Relaxed structures: P-6m2 WN(0001) on Fm-3m Au(111)

1 cell of WN(0001) on 1 of Au(111), with [11-20] along [10-1]; the film is strained by +2.2% and +2.2% in the plane and −1.5% along its normal. The learned potential PET-MAD placed the film on the substrate, for up to three pairs of terminations. DFT then relaxed up to 6 Å on each side of the interface, with the rest of the substrate held and the rest of the film rigid, and the same atoms of each slab alone.

The interface (5 Au, 4 N and 4 W atoms), relaxed in r2SCAN+rVV10:
13
Lattice="2.9074 0 0 -1.4537 2.5178 0 0 0 34.56" pbc="T T F"
Au 0.001 1.676 6.584
Au 1.454 2.514 9.012
Au 1.454 0.839 11.383
Au 0.005 1.677 13.741
Au -1.442 2.512 16.098
W 1.46 0.838 18.35
N 2.903 0.005 19.721
W 1.467 0.834 21.118
N -1.43 2.506 22.536
W 1.484 0.823 23.949
N -1.422 2.502 25.287
W 1.489 0.825 26.839
N -1.416 2.505 27.937

The strained slab of P-6m2 WN(0001) alone (4 N and 4 W atoms), relaxed in r2SCAN+rVV10:
8
Lattice="2.9074 0 0 -1.4537 2.5178 0 0 0 23.04" pbc="T T F"
W 1.431 0.848 6.739
N 2.891 0.006 8.125
W 1.444 0.84 9.489
N -1.443 2.508 10.928
W 1.458 0.832 12.333
N -1.448 2.51 13.67
W 1.463 0.834 15.223
N -1.442 2.513 16.32
